Relaxed structures from a DFT study of a Si dangling bond (backed by three O) near the interface of SiO2 on the polar faces of 4H-SiC

They can include metastable forms and reference structures, such as a clean host or a free molecule. Learned potentials proposed many of the starting structures, and made any amorphous part.

A reaction's end (C91ClH9O63Si120), relaxed in r2SCAN:
284
Lattice="11.0972 0 0 -0.4268 11.089 0 -0.8096 0.6209 25.9901" pbc="T T T"
C 4.053 4.629 0.514
C 4.929 1.63 0.644
C 3.162 7.622 0.638
C 7.957 1.039 0.733
C 0.968 5.298 0.725
C 6.155 6.862 0.715
C 8.274 9.029 0.707
C 10.848 0.11 0.759
C 1.883 2.378 0.756
C 10.01 3.049 0.779
C 7.029 3.885 0.779
C 9.18 6.064 0.812
C 0.179 8.287 0.801
C 5.3 9.812 0.781
C 2.314 10.556 0.756
Si 3.622 2.893 1.234
Si 2.749 5.849 1.175
Si 6.592 2.171 1.345
Si 5.735 5.127 1.296
Si 4.873 8.082 1.336
Si 1.89 8.816 1.345
Si 7.029 10.319 1.269
Si 1.456 0.658 1.375
Si 0.602 3.576 1.378
Si 8.734 4.315 1.386
Si -0.229 6.583 1.431
Si 7.851 7.32 1.353
Si 9.98 9.499 1.376
Si 4.03 11.039 1.358
Si 9.63 1.363 1.489
C 2.747 5.841 3.127
C 6.591 2.148 3.233
C 3.617 2.895 3.161
C 5.725 5.108 3.196
C 7.875 7.317 3.235
C 4.874 8.071 3.218
C 1.901 8.804 3.232
C 7.03 10.31 3.189
C 4.031 11.034 3.238
C 1.465 0.666 3.256
C 9.599 1.386 3.325
C 0.616 3.607 3.257
C 8.733 4.354 3.259
C -0.224 6.57 3.285
C 9.998 9.52 3.257
Si 5.307 3.384 3.84
Si 2.337 4.123 3.818
Si 4.446 6.339 3.822
Si 1.494 7.07 3.849
Si 6.589 8.569 3.834
Si 6.167 0.427 3.858
Si 3.181 1.176 3.853
Si 0.207 1.894 3.915
Si 8.295 2.631 3.885
Si 10.443 4.842 3.887
Si 7.436 5.592 3.852
Si 9.58 7.803 3.886
Si 3.603 9.305 3.863
Si 0.616 10.025 3.878
Si 8.723 10.749 3.894
C 5.31 3.379 5.741
C 2.34 4.125 5.731
C 7.44 5.595 5.744
C 4.451 6.343 5.727
C 1.491 7.073 5.745
C 6.588 8.565 5.734
C 6.167 0.416 5.751
C 3.181 1.172 5.756
C 0.198 1.897 5.79
C 8.295 2.631 5.766
C 10.441 4.849 5.766
C 9.583 7.807 5.768
C 3.604 9.304 5.758
C 0.619 10.03 5.773
C 8.722 10.755 5.776
Si 1.479 0.669 6.401
Si 9.577 1.395 6.383
Si 6.583 2.137 6.374
Si 3.61 2.892 6.383
Si 0.637 3.628 6.378
Si 8.726 4.361 6.37
Si 5.727 5.111 6.358
Si 2.76 5.844 6.38
Si -0.218 6.578 6.37
Si 7.863 7.327 6.361
Si 4.882 8.067 6.369
Si 1.904 8.798 6.388
Si 10.008 9.532 6.397
Si 7.013 10.277 6.393
Si 4.034 11.026 6.387
C 8.73 4.36 8.247
C 5.725 5.114 8.242
C -0.214 6.585 8.247
C 7.861 7.335 8.237
C 1.477 0.673 8.29
C 9.576 1.394 8.256
C 6.58 2.129 8.257
C 3.611 2.888 8.282
C 0.642 3.631 8.257
C 2.757 5.844 8.278
C 4.884 8.067 8.264
C 1.904 8.8 8.279
C 10.009 9.538 8.282
C 7.013 10.282 8.284
C 4.032 11.023 8.284
Si 6.992 3.861 8.835
Si 9.161 6.117 8.828
Si 7.873 0.92 8.913
Si 4.88 1.655 8.936
Si 1.907 2.404 8.923
Si 10.037 3.109 8.851
Si 4.031 4.611 8.915
Si 1.05 5.349 8.911
Si 6.162 6.834 8.887
Si 3.186 7.569 8.915
Si 0.196 8.304 8.903
Si 8.295 9.049 8.904
Si 5.307 9.787 8.92
Si 2.329 10.526 8.915
Si -0.666 11.269 8.909
C 10.049 3.099 10.713
C 6.984 3.853 10.685
C 9.16 6.124 10.678
C 7.877 0.926 10.823
C 1.904 2.413 10.83
C 4.035 4.614 10.822
C 1.048 5.347 10.822
C 6.164 6.835 10.784
C 3.19 7.572 10.822
C 0.191 8.3 10.795
C 8.294 9.049 10.8
C 5.308 9.789 10.824
C 2.324 10.528 10.804
C -0.67 11.278 10.802
C 4.878 1.655 10.863
Si 8.731 4.359 11.106
Si 1.47 0.679 11.414
Si 6.605 2.168 11.444
Si 5.77 5.097 11.387
Si -0.26 6.566 11.404
Si 7.88 7.303 11.392
Si 1.894 8.804 11.423
Si 10.011 9.547 11.403
Si 7.018 10.284 11.443
Si 9.585 1.43 11.455
Si 3.597 2.905 11.497
Si 0.601 3.626 11.46
Si 2.761 5.848 11.455
Si 4.899 8.066 11.462
Si 4.019 11.003 11.477
C 8.738 4.344 12.831
C 1.474 0.682 13.273
C 5.813 5.084 13.266
C -0.287 6.539 13.308
C 7.898 7.275 13.29
C 1.876 8.802 13.3
C 10.014 9.564 13.274
C 7.017 10.285 13.334
C 9.582 1.458 13.436
C 6.619 2.182 13.37
C 0.563 3.631 13.416
C 2.78 5.864 13.36
C 4.917 8.061 13.404
C 4.017 10.987 13.398
C 3.578 2.924 13.458
Si 7.633 5.442 13.804
Si 8.352 2.884 13.885
Si 5.344 3.411 13.947
Si 10.192 4.798 13.861
Si 4.552 6.304 13.914
Si 1.42 7.078 13.905
Si 9.593 7.821 13.858
Si 0.616 10.051 13.896
Si 8.726 10.784 13.937
Si 6.165 0.439 13.956
Si 3.161 1.153 13.966
Si 0.223 1.879 14.001
Si 2.246 4.201 14.045
Si 6.659 8.531 13.967
Si 3.557 9.225 14.032
C 8.713 4.41 15.156
H 1.263 7.153 15.353
O 4.797 6.168 15.542
O 9.533 7.957 15.49
O 0.673 10.219 15.544
O 6.038 0.486 15.57
O 2.958 1.039 15.601
O 5.503 3.607 15.579
O 6.984 8.566 15.602
O 8.727 10.53 15.572
O 0.428 1.665 15.665
O 1.996 4.495 15.663
O 3.339 8.966 15.654
Si 8.479 9.019 16.138
Si 1.533 0.553 16.232
H 8.689 4.45 16.242
Si 5.197 4.908 16.489
Si 6.241 0.756 17.132
H 10.384 1.748 17.095
Si 2.419 5.151 17.093
O 2.481 6.766 17.091
Si 3.1 8.267 17.113
O 7.429 1.833 17.314
O 3.897 4.569 17.389
O 6.321 5.265 17.586
O 8.754 8.966 17.707
O 4.887 1.351 17.812
O 4.569 8.218 17.782
O 6.202 10.396 17.765
O 1.226 11.51 17.834
O 9.993 1.523 17.951
O 2.106 9.114 18.07
O 1.512 4.627 18.327
Si 8.594 2.165 18.388
O 8.734 3.784 18.532
Si 5.619 9.128 18.585
O 8.953 6.495 18.702
Si 8.404 8.001 18.945
Si 1.486 10.33 18.945
O 6.782 8.1 19.082
Si 4.549 2.215 19.151
O 2.994 2.644 19.236
Si 5.89 5.01 19.168
O 5.549 3.446 19.326
Si 8.695 5.091 19.488
Si 1.886 3.736 19.644
H 4.785 5.864 19.554
O 0.069 10.014 19.648
O 8.143 1.455 19.775
O 4.912 9.741 19.876
O 7.199 5.261 20.095
O 0.521 3.037 20.174
O 2.504 10.672 20.18
O 9.055 8.593 20.286
O 4.889 1.261 20.4
O 9.774 4.889 20.666
Si 4.052 10.82 20.682
Si -0.996 9.701 20.823
O 2.445 4.663 20.88
H 5.937 7.49 20.854
Si 8.668 1.174 21.275
Si -0.517 3.622 21.29
O 9.257 10.996 21.303
O 9.529 2.482 21.714
Cl 4.991 7.306 21.706
O 1.057 6.71 21.756
O -0.226 9.035 22.083
O 7.355 0.935 22.214
Si 1.664 5.261 22.177
O 4.538 10.649 22.219
O 0.418 4.23 22.49
Si 0.197 7.643 22.763
Si 5.627 11.518 23.069
O 9.966 6.799 23.201
O 2.541 5.525 23.514
O 5.215 1.562 23.83
O 8.836 4.459 24.094
O 1.136 7.914 24.059
O 4.091 3.694 24.222
O 9.761 2.029 24.312
O 3.929 8.166 24.312
O 6.686 8.239 24.313
O 2.386 10.107 24.337
O 8.71 10.371 24.335
O 6.164 10.648 24.306
O -0.003 11.234 24.33
O 2.618 1.575 24.364
O 5.087 5.966 24.379
Si 9.594 5.876 24.47
Si 3.673 5.169 24.625
Si 4.071 2.198 24.749
Si 5.325 7.504 24.84
Si 2.433 8.555 24.783
Si 7.317 9.669 24.846
Si 1.497 11.312 24.903
Si 9.631 11.624 24.885
Si 8.796 3.121 25.041
O 7.442 2.14 25.322
O -0.089 5.659 25.283
O 8.556 6.761 25.354
H 0.994 3.01 25.65
H 6.251 4.495 25.675
H -0.649 8.863 25.696
H 4.459 10.442 25.678

A reaction's end (C91ClH9O63Si120), relaxed in HSE06:
284
Lattice="11.0972 0 0 -0.4268 11.089 0 -0.8096 0.6209 25.9901" pbc="T T T"
C 4.048 4.629 0.528
C 7.959 1.048 0.745
C 4.931 1.631 0.661
C 0.964 5.299 0.736
C 6.15 6.865 0.734
C 3.157 7.623 0.653
C 8.269 9.036 0.723
C 10.847 0.115 0.782
C 1.882 2.38 0.775
C 10.009 3.052 0.804
C 7.027 3.889 0.797
C 9.179 6.068 0.818
C 0.176 8.291 0.821
C 5.3 9.816 0.795
C 2.313 10.559 0.776
Si 3.622 2.894 1.249
Si 2.744 5.85 1.19
Si 5.73 5.128 1.31
Si 4.869 8.086 1.35
Si 7.028 10.328 1.287
Si 1.455 0.661 1.395
Si 6.592 2.175 1.365
Si 0.602 3.578 1.398
Si 8.732 4.32 1.403
Si -0.232 6.584 1.448
Si 7.849 7.323 1.364
Si 1.887 8.819 1.362
Si 9.977 9.502 1.393
Si 4.03 11.042 1.375
Si 9.628 1.366 1.511
C 2.745 5.842 3.137
C 6.589 2.151 3.248
C 3.616 2.896 3.173
C 5.722 5.111 3.208
C 7.873 7.32 3.244
C 4.872 8.074 3.23
C 1.899 8.806 3.246
C 7.029 10.314 3.202
C 1.464 0.668 3.272
C 9.598 1.388 3.343
C 0.615 3.609 3.273
C 8.732 4.357 3.273
C -0.225 6.572 3.299
C 9.995 9.522 3.271
C 4.03 11.036 3.251
Si 2.337 4.125 3.829
Si 4.443 6.341 3.831
Si 6.587 8.572 3.842
Si 6.166 0.429 3.869
Si 3.181 1.178 3.864
Si 0.207 1.895 3.928
Si 8.294 2.633 3.897
Si 5.305 3.387 3.851
Si 10.441 4.844 3.898
Si 7.433 5.595 3.861
Si 1.493 7.072 3.859
Si 9.578 7.805 3.896
Si 3.601 9.308 3.874
Si 0.614 10.027 3.889
Si 8.721 10.751 3.906
C 5.309 3.381 5.747
C 2.34 4.126 5.737
C 7.438 5.597 5.749
C 4.449 6.344 5.731
C 6.586 8.566 5.738
C 6.166 0.417 5.758
C 3.18 1.173 5.763
C 0.198 1.898 5.799
C 8.293 2.632 5.774
C 10.44 4.85 5.774
C 1.49 7.074 5.751
C 9.582 7.808 5.775
C 3.603 9.305 5.764
C 0.617 10.03 5.78
C 8.72 10.755 5.784
Si 1.478 0.669 6.405
Si 9.575 1.396 6.386
Si 6.582 2.138 6.378
Si 3.609 2.893 6.388
Si 0.637 3.63 6.381
Si 8.725 4.362 6.373
Si 5.725 5.112 6.36
Si 2.759 5.845 6.383
Si -0.219 6.579 6.372
Si 7.861 7.329 6.362
Si 4.881 8.068 6.371
Si 1.904 8.799 6.391
Si 10.007 9.532 6.401
Si 7.011 10.278 6.397
Si 4.033 11.027 6.392
C 8.729 4.36 8.248
C 5.723 5.115 8.24
C -0.214 6.585 8.245
C 7.859 7.336 8.235
C 1.476 0.673 8.292
C 9.574 1.393 8.256
C 6.578 2.128 8.257
C 3.61 2.888 8.283
C 0.643 3.631 8.257
C 2.756 5.844 8.278
C 4.883 8.067 8.263
C 1.904 8.8 8.279
C 10.008 9.538 8.283
C 7.011 10.282 8.285
C 4.031 11.024 8.285
Si 10.038 3.108 8.846
Si 6.989 3.861 8.829
Si 9.16 6.119 8.821
Si 7.872 0.92 8.911
Si 4.879 1.655 8.935
Si 1.907 2.404 8.922
Si 4.031 4.611 8.913
Si 1.05 5.349 8.908
Si 6.161 6.835 8.883
Si 3.186 7.569 8.913
Si 0.195 8.304 8.9
Si 8.294 9.049 8.9
Si 5.306 9.787 8.918
Si 2.329 10.526 8.913
Si -0.667 11.269 8.906
C 10.051 3.096 10.704
C 6.982 3.852 10.675
C 9.161 6.125 10.667
C 7.877 0.925 10.817
C 1.904 2.413 10.824
C 4.035 4.612 10.815
C 1.049 5.345 10.815
C 6.163 6.834 10.777
C 3.19 7.572 10.815
C 0.191 8.298 10.787
C 8.293 9.049 10.792
C 5.306 9.789 10.819
C 2.324 10.528 10.799
C -0.671 11.277 10.795
C 4.877 1.654 10.859
Si 8.73 4.358 11.083
Si 1.469 0.679 11.403
Si 9.585 1.429 11.448
Si 6.604 2.168 11.436
Si 5.77 5.096 11.375
Si 2.761 5.847 11.444
Si -0.26 6.564 11.392
Si 7.88 7.302 11.38
Si 1.894 8.803 11.413
Si 10.011 9.546 11.39
Si 7.017 10.284 11.432
Si 3.597 2.904 11.49
Si 0.601 3.624 11.452
Si 4.899 8.065 11.454
Si 4.019 11.003 11.471
C 8.738 4.342 12.805
C 1.473 0.681 13.259
C 5.816 5.083 13.25
C 2.781 5.863 13.345
C -0.287 6.534 13.292
C 7.898 7.271 13.273
C 1.877 8.8 13.287
C 10.014 9.561 13.258
C 7.017 10.284 13.32
C 9.58 1.456 13.422
C 6.621 2.182 13.358
C 3.577 2.924 13.446
C 0.561 3.629 13.405
C 4.917 8.06 13.391
C 4.017 10.985 13.391
Si 10.19 4.795 13.837
Si 7.635 5.438 13.779
Si 9.593 7.816 13.837
Si 6.167 0.44 13.945
Si 8.352 2.885 13.861
Si 5.344 3.413 13.931
Si 4.553 6.302 13.897
Si 1.42 7.074 13.887
Si 6.662 8.528 13.947
Si 0.616 10.049 13.877
Si 8.726 10.779 13.919
Si 3.158 1.151 13.953
Si 0.222 1.876 13.987
Si 2.245 4.202 14.031
Si 3.556 9.222 14.021
C 8.713 4.408 15.121
H 1.265 7.145 15.335
O 4.799 6.166 15.522
O 9.536 7.948 15.466
O 0.67 10.217 15.522
O 8.73 10.517 15.55
O 6.053 0.491 15.559
O 2.949 1.036 15.583
O 0.423 1.658 15.648
O 5.503 3.613 15.559
O 1.995 4.498 15.647
O 6.99 8.56 15.577
O 3.337 8.959 15.64
Si 8.483 9.007 16.111
Si 1.528 0.546 16.211
H 8.693 4.447 16.206
Si 5.195 4.909 16.47
Si 6.237 0.759 17.122
H 10.381 1.754 17.073
Si 2.418 5.154 17.076
O 2.477 6.768 17.07
Si 3.095 8.266 17.1
O 7.435 1.817 17.319
O 3.896 4.576 17.369
O 6.313 5.26 17.572
O 8.75 8.948 17.679
O 4.887 1.374 17.786
O 4.557 8.225 17.779
O 6.172 10.399 17.765
O 1.222 11.494 17.812
O 10.002 1.541 17.935
O 2.094 9.104 18.057
O 1.522 4.635 18.316
Si 8.601 2.167 18.381
O 8.73 3.787 18.511
Si 5.611 9.126 18.584
O 8.952 6.491 18.703
Si 8.403 7.999 18.927
Si 1.485 10.323 18.931
Si 4.544 2.22 19.131
O 6.784 8.105 19.067
O 2.992 2.648 19.228
Si 5.882 5.011 19.152
O 5.533 3.453 19.322
Si 8.689 5.084 19.477
H 4.786 5.875 19.544
Si 1.889 3.745 19.633
O 0.079 10.016 19.655
O 8.17 1.466 19.775
O 4.914 9.72 19.889
O 7.194 5.253 20.076
O 0.525 3.048 20.159
O 2.513 10.666 20.155
O 9.058 8.597 20.258
O 4.891 1.252 20.363
O 9.757 4.864 20.66
Si 4.055 10.819 20.668
Si -0.995 9.693 20.816
O 2.444 4.667 20.872
H 5.989 7.496 20.874
Si 8.679 1.169 21.274
Si -0.512 3.614 21.281
O 9.251 10.979 21.3
O 9.558 2.46 21.721
Cl 5.053 7.27 21.722
O 1.06 6.701 21.77
O -0.238 9.012 22.075
O 7.359 0.942 22.205
Si 1.668 5.251 22.177
O 4.537 10.675 22.207
O 0.422 4.222 22.476
Si 0.198 7.634 22.772
Si 5.631 11.529 23.062
O 9.976 6.789 23.225
O 2.542 5.5 23.517
O 5.222 1.564 23.839
O 8.835 4.46 24.128
O 1.142 7.917 24.061
O 4.104 3.694 24.246
O 9.75 2.03 24.338
O 3.925 8.174 24.331
O 6.681 8.245 24.345
O 6.17 10.651 24.293
O 2.628 1.574 24.385
O 5.075 5.975 24.399
O 2.375 10.11 24.359
O 8.711 10.375 24.367
O -0.004 11.251 24.356
Si 9.595 5.875 24.495
Si 3.67 5.166 24.638
Si 4.08 2.197 24.764
Si 2.429 8.559 24.798
Si 5.316 7.51 24.86
Si 7.312 9.679 24.863
Si 1.496 11.319 24.925
Si 9.629 11.63 24.912
Si 8.793 3.122 25.071
O -0.095 5.665 25.314
O 7.441 2.145 25.36
O 8.56 6.76 25.378
H 0.993 3.008 25.671
H 6.247 4.499 25.693
H -0.651 8.869 25.716
H 4.462 10.445 25.693

A reaction's end (C91ClH9O63Si120), relaxed in HSE06:
284
Lattice="11.0972 0 0 -0.4268 11.089 0 -0.8096 0.6209 25.9901" pbc="T T T"
C 4.053 4.63 0.517
C 3.161 7.625 0.637
C 7.957 1.047 0.743
C 4.93 1.63 0.659
C 0.961 5.3 0.731
C 6.147 6.862 0.711
C 8.266 9.031 0.711
C 10.844 0.114 0.778
C 1.881 2.381 0.772
C 10.007 3.052 0.802
C 7.026 3.89 0.789
C 9.176 6.069 0.817
C 0.176 8.29 0.815
C 5.299 9.817 0.791
C 2.311 10.562 0.771
Si 3.622 2.895 1.245
Si 2.745 5.851 1.178
Si 5.729 5.129 1.303
Si 4.869 8.086 1.341
Si 7.027 10.327 1.281
Si 1.453 0.662 1.392
Si 6.591 2.176 1.362
Si 0.6 3.579 1.395
Si 8.73 4.32 1.401
Si -0.233 6.585 1.446
Si 7.846 7.322 1.357
Si 1.888 8.819 1.353
Si 9.974 9.5 1.386
Si 4.028 11.042 1.372
Si 9.627 1.365 1.509
C 2.745 5.843 3.129
C 6.589 2.152 3.245
C 3.616 2.898 3.17
C 5.722 5.112 3.202
C 7.869 7.321 3.239
C 4.872 8.073 3.223
C 1.9 8.806 3.239
C 7.029 10.314 3.197
C 4.03 11.036 3.249
C 1.463 0.669 3.269
C 9.597 1.389 3.341
C 0.614 3.61 3.271
C 8.73 4.358 3.271
C -0.227 6.572 3.297
C 9.994 9.522 3.265
Si 5.304 3.388 3.848
Si 2.337 4.126 3.826
Si 4.442 6.342 3.827
Si 6.586 8.573 3.839
Si 6.166 0.43 3.866
Si 3.18 1.179 3.862
Si 0.206 1.896 3.927
Si 8.293 2.634 3.896
Si 10.44 4.845 3.897
Si 7.432 5.596 3.859
Si 1.492 7.073 3.855
Si 9.576 7.805 3.892
Si 3.601 9.308 3.87
Si 0.613 10.027 3.885
Si 8.72 10.751 3.904
C 5.309 3.383 5.746
C 2.34 4.127 5.735
C 7.438 5.598 5.748
C 4.449 6.345 5.729
C 1.49 7.075 5.748
C 6.586 8.568 5.737
C 6.166 0.419 5.756
C 3.18 1.175 5.762
C 0.197 1.899 5.798
C 8.292 2.634 5.774
C 10.439 4.851 5.773
C 9.581 7.809 5.772
C 3.603 9.306 5.762
C 0.618 10.031 5.777
C 8.72 10.756 5.782
Si 1.478 0.67 6.404
Si 9.575 1.397 6.386
Si 6.581 2.14 6.379
Si 3.609 2.895 6.388
Si 0.637 3.631 6.381
Si 8.724 4.363 6.373
Si 5.725 5.114 6.361
Si 2.759 5.846 6.383
Si -0.219 6.58 6.37
Si 7.86 7.33 6.362
Si 4.881 8.069 6.371
Si 1.904 8.8 6.39
Si 10.007 9.534 6.399
Si 7.011 10.28 6.397
Si 4.033 11.029 6.391
C 8.728 4.362 8.249
C 5.723 5.117 8.242
C -0.214 6.586 8.244
C 7.859 7.337 8.236
C 1.477 0.675 8.291
C 9.574 1.395 8.256
C 6.578 2.131 8.26
C 3.611 2.89 8.285
C 0.643 3.632 8.257
C 2.757 5.846 8.279
C 4.884 8.068 8.264
C 1.905 8.801 8.278
C 10.008 9.54 8.281
C 7.011 10.284 8.286
C 4.032 11.026 8.286
Si 10.038 3.11 8.847
Si 6.989 3.863 8.834
Si 9.161 6.12 8.822
Si 7.871 0.923 8.915
Si 4.88 1.657 8.94
Si 1.909 2.406 8.924
Si 4.032 4.613 8.918
Si 1.051 5.351 8.909
Si 6.162 6.836 8.887
Si 3.187 7.57 8.915
Si 0.196 8.305 8.898
Si 8.293 9.051 8.901
Si 5.306 9.788 8.921
Si 2.33 10.527 8.913
Si -0.666 11.271 8.906
C 10.052 3.099 10.705
C 6.981 3.854 10.683
C 9.161 6.127 10.668
C 7.876 0.929 10.823
C 1.908 2.416 10.828
C 4.037 4.615 10.823
C 1.052 5.347 10.816
C 6.164 6.835 10.782
C 3.192 7.572 10.819
C 0.191 8.3 10.784
C 8.293 9.051 10.793
C 5.307 9.789 10.823
C 2.326 10.53 10.799
C -0.67 11.28 10.794
C 4.878 1.657 10.867
Si 8.731 4.36 11.087
Si 1.471 0.681 11.403
Si 9.586 1.432 11.449
Si 6.604 2.171 11.449
Si 5.77 5.098 11.388
Si -0.258 6.566 11.391
Si 7.881 7.304 11.383
Si 1.894 8.804 11.411
Si 10.012 9.548 11.388
Si 7.018 10.286 11.437
Si 3.6 2.908 11.502
Si 0.602 3.627 11.454
Si 2.764 5.849 11.454
Si 4.901 8.065 11.462
Si 4.02 11.004 11.476
C 8.739 4.344 12.81
C 1.476 0.684 13.258
C 5.818 5.088 13.268
C -0.284 6.536 13.29
C 7.901 7.274 13.277
C 1.874 8.801 13.28
C 10.015 9.563 13.254
C 7.018 10.287 13.325
C 9.582 1.459 13.423
C 6.62 2.185 13.378
C 0.562 3.631 13.403
C 2.784 5.865 13.358
C 4.921 8.06 13.404
C 4.018 10.985 13.396
C 3.583 2.93 13.468
Si 10.193 4.798 13.838
Si 7.639 5.442 13.787
Si 9.598 7.818 13.833
Si 8.356 2.887 13.868
Si 4.556 6.303 13.924
Si 1.42 7.079 13.89
Si 0.617 10.051 13.874
Si 8.73 10.781 13.92
Si 6.167 0.437 13.96
Si 3.161 1.152 13.957
Si 0.224 1.878 13.985
Si 5.352 3.423 13.965
Si 2.24 4.205 14.044
Si 6.667 8.532 13.958
Si 3.551 9.219 14.019
C 8.722 4.413 15.125
H 1.26 7.153 15.338
O 9.55 7.947 15.461
O 0.665 10.218 15.518
O 8.743 10.52 15.549
O 6.05 0.465 15.575
O 2.952 1.028 15.586
O 0.428 1.662 15.644
O 5.535 3.644 15.596
O 4.794 6.163 15.555
O 7.006 8.568 15.587
O 3.301 8.937 15.626
O 1.962 4.502 15.655
Si 8.505 9.009 16.114
Si 1.526 0.545 16.209
H 8.707 4.451 16.21
Si 5.167 4.915 16.528
Si 6.219 0.778 17.135
H 10.391 1.737 17.06
Si 2.384 5.131 17.099
O 2.464 6.747 17.093
Si 3.079 8.255 17.094
O 7.44 1.816 17.305
O 3.854 4.533 17.38
O 4.884 1.477 17.747
O 6.213 5.301 17.701
O 4.553 8.256 17.731
O 8.798 8.948 17.676
O 1.218 11.496 17.808
O 10.005 1.511 17.915
O 6.099 10.447 17.852
O 2.082 9.108 18.04
O 1.494 4.573 18.331
Si 8.613 2.149 18.363
O 8.751 3.77 18.483
Si 5.591 9.105 18.608
O 8.915 6.471 18.683
H 0.444 7.243 18.814
Si 8.402 7.994 18.912
Si 1.474 10.322 18.923
O 6.799 8.114 18.998
Si 4.519 2.215 19.144
O 2.955 2.582 19.267
Si 5.899 5.015 19.291
O 5.427 3.498 19.434
Si 8.722 5.06 19.46
H 0.521 7.022 19.517
Si 1.839 3.673 19.651
O 0.067 10.037 19.65
O 8.169 1.452 19.755
O 4.876 9.587 19.957
O 7.257 5.161 20.136
Cl 4.583 6.28 20.144
O 2.509 10.652 20.145
O 0.482 2.961 20.177
O 9.06 8.579 20.249
O 4.937 1.175 20.294
O 9.809 4.851 20.625
Si 4.053 10.767 20.658
Si 10.094 9.682 20.805
O 2.358 4.569 20.916
Si 8.653 1.146 21.26
Si -0.541 3.572 21.29
O 9.236 10.965 21.299
O 9.493 2.455 21.728
O 1.043 6.654 21.797
O -0.229 8.998 22.055
O 7.328 0.911 22.18
Si 1.613 5.19 22.211
O 4.506 10.663 22.21
O 0.36 4.175 22.513
Si 0.191 7.624 22.771
Si 5.61 11.512 23.054
O 9.959 6.797 23.229
O 2.5 5.441 23.54
O 5.21 1.551 23.832
O 8.816 4.465 24.13
O 1.143 7.92 24.051
O 9.743 2.033 24.336
O 4.149 3.697 24.253
O 5.052 6.001 24.322
O 3.927 8.197 24.285
O 6.667 8.246 24.303
O 2.369 10.122 24.349
O 6.162 10.649 24.29
O 2.622 1.591 24.385
O 8.706 10.378 24.358
O -0.008 11.259 24.35
Si 9.579 5.878 24.494
Si 3.673 5.161 24.624
Si 4.082 2.198 24.762
Si 5.305 7.518 24.835
Si 2.432 8.569 24.779
Si 7.308 9.673 24.846
Si 1.491 11.33 24.92
Si 9.623 11.632 24.906
Si 8.786 3.123 25.069
O -0.11 5.669 25.311
O 7.435 2.147 25.357
O 8.544 6.766 25.376
H 0.99 3.011 25.668
H 6.246 4.498 25.686
H -0.653 8.866 25.711
H 4.46 10.449 25.688
